Relaxed structures from a DFT study of one Sb atom on free-standing monolayer 1H-MoS2 with one Mo vacancy

They can include metastable forms and reference structures, such as a clean host or a free molecule. Learned potentials proposed many of the starting structures, and made any amorphous part.

A slab (Mo26S54Sb, net moment 1 μB), relaxed in r2SCAN+rVV10:
81
Lattice="14.2758 8.2421 0 -14.2758 8.2421 0 0 0 17" pbc="T T F"
S -7.934 4.58 6.298
S -4.747 4.561 6.303
S -1.581 4.563 6.34
S 1.579 4.563 6.34
S 4.745 4.561 6.303
S 7.932 4.58 6.298
S -9.535 7.329 6.34
S -6.346 7.318 6.281
S -3.166 7.33 6.281
S -0.001 7.324 6.298
S 3.164 7.33 6.281
S 6.344 7.318 6.281
S 9.532 7.329 6.34
S -7.953 10.071 6.303
S -4.766 10.078 6.281
S -1.578 10.093 6.303
S 1.576 10.093 6.303
S 4.764 10.078 6.281
S 7.951 10.071 6.303
S -3.163 12.834 6.34
S 3.161 12.834 6.34
S -3.125 1.804 6.382
S 3.123 1.804 6.382
S -0.001 12.876 6.382
S -0.001 1.76 6.594
S -12.752 7.362 6.594
S 12.75 7.361 6.593
Mo -6.338 5.49 7.847
Mo 6.336 5.49 7.846
Mo -4.76 8.242 7.833
Mo 4.757 8.242 7.833
Mo -1.587 8.251 7.847
Mo 1.585 8.251 7.847
Mo -6.353 10.985 7.846
Mo 6.351 10.985 7.846
Mo -4.758 2.746 7.884
Mo 4.755 2.746 7.884
Mo -9.499 5.483 7.882
Mo -3.182 5.518 7.859
Mo -0.001 5.517 7.883
Mo 3.18 5.518 7.859
Mo 9.497 5.483 7.882
Mo -7.907 8.238 7.859
Mo 7.905 8.238 7.859
Mo -3.19 10.97 7.859
Mo -0.001 10.992 7.884
Mo 3.187 10.97 7.859
Mo -1.605 2.798 7.961
Mo 1.603 2.798 7.961
Mo -11.051 8.232 7.961
Mo 11.049 8.232 7.96
Mo -1.623 13.696 7.96
Mo 1.621 13.696 7.96
S -7.905 4.563 9.414
S -4.766 4.594 9.417
S 4.764 4.594 9.417
S 7.903 4.563 9.414
S -6.32 7.32 9.402
S 6.318 7.32 9.402
S -3.181 7.351 9.402
S -0.001 7.357 9.414
S 3.178 7.351 9.402
S -7.915 10.071 9.417
S -4.778 10.055 9.402
S -1.598 10.06 9.417
S 1.596 10.06 9.417
S 4.776 10.055 9.402
S 7.913 10.071 9.417
S -3.204 1.849 9.483
S 3.201 1.849 9.483
S -1.62 4.674 9.454
S 1.618 4.674 9.454
S -9.419 7.307 9.454
S 9.417 7.307 9.454
S -3.24 12.744 9.454
S 3.237 12.744 9.454
S -0.001 12.786 9.483
S -0.001 2.21 9.739
S -12.363 7.136 9.739
S 12.36 7.137 9.739
Sb -0.001 -0.001 10.719

A slab (Mo26S54Sb, net moment 1 μB), relaxed in r2SCAN+rVV10:
81
Lattice="14.2758 8.2421 0 -14.2758 8.2421 0 0 0 17" pbc="T T F"
S -0.001 1.962 6.948
S -7.902 4.566 6.942
S -4.749 4.586 6.943
S -1.599 4.64 6.929
S 1.597 4.639 6.929
S 4.747 4.586 6.944
S 7.899 4.565 6.942
S -12.539 7.242 6.945
S 12.538 7.243 6.944
S -9.443 7.306 6.929
S -6.32 7.317 6.937
S -3.169 7.347 6.937
S 3.167 7.346 6.937
S 6.318 7.316 6.936
S 9.441 7.305 6.927
S -0.001 7.35 6.945
S -7.927 10.065 6.945
S -4.774 10.061 6.94
S -1.588 10.081 6.942
S 1.586 10.081 6.942
S 4.772 10.061 6.94
S 7.925 10.066 6.944
S -3.246 12.771 6.92
S 3.244 12.771 6.921
S -11.084 10.081 6.954
S 11.082 10.081 6.953
S -0.001 12.84 6.969
Sb 0 0.011 8.5
Mo -4.768 2.752 8.499
Mo -1.637 2.841 8.5
Mo 1.636 2.841 8.501
Mo 4.766 2.752 8.501
Mo -9.478 5.476 8.5
Mo -6.326 5.493 8.5
Mo -3.169 5.53 8.5
Mo -0.001 5.524 8.5
Mo 3.167 5.53 8.501
Mo 6.324 5.493 8.5
Mo 9.476 5.476 8.5
Mo -10.976 8.241 8.501
Mo -7.891 8.224 8.5
Mo -4.754 8.24 8.5
Mo 4.752 8.24 8.5
Mo 7.889 8.224 8.499
Mo 10.974 8.24 8.499
Mo -1.59 8.259 8.5
Mo 1.588 8.259 8.5
Mo -6.354 10.979 8.5
Mo -3.198 10.972 8.5
Mo -0.001 10.99 8.5
Mo 3.196 10.972 8.5
Mo 6.352 10.979 8.5
Mo -1.705 13.645 8.5
Mo 1.703 13.645 8.5
S -11.084 10.081 10.047
S 11.082 10.081 10.046
S -0.001 12.84 10.031
S -0.002 1.962 10.053
S -7.901 4.565 10.058
S -4.749 4.586 10.056
S -1.599 4.639 10.071
S 1.597 4.639 10.072
S 4.747 4.586 10.057
S 7.899 4.566 10.058
S -12.539 7.242 10.056
S 12.537 7.243 10.055
S -9.443 7.305 10.072
S -6.32 7.316 10.064
S -3.169 7.346 10.063
S 3.167 7.346 10.063
S 6.318 7.316 10.063
S 9.441 7.306 10.071
S -0.001 7.35 10.056
S -7.927 10.065 10.056
S -4.774 10.061 10.06
S -1.589 10.081 10.058
S 1.586 10.081 10.059
S 4.772 10.061 10.06
S 7.925 10.065 10.055
S -3.246 12.771 10.079
S 3.244 12.771 10.08
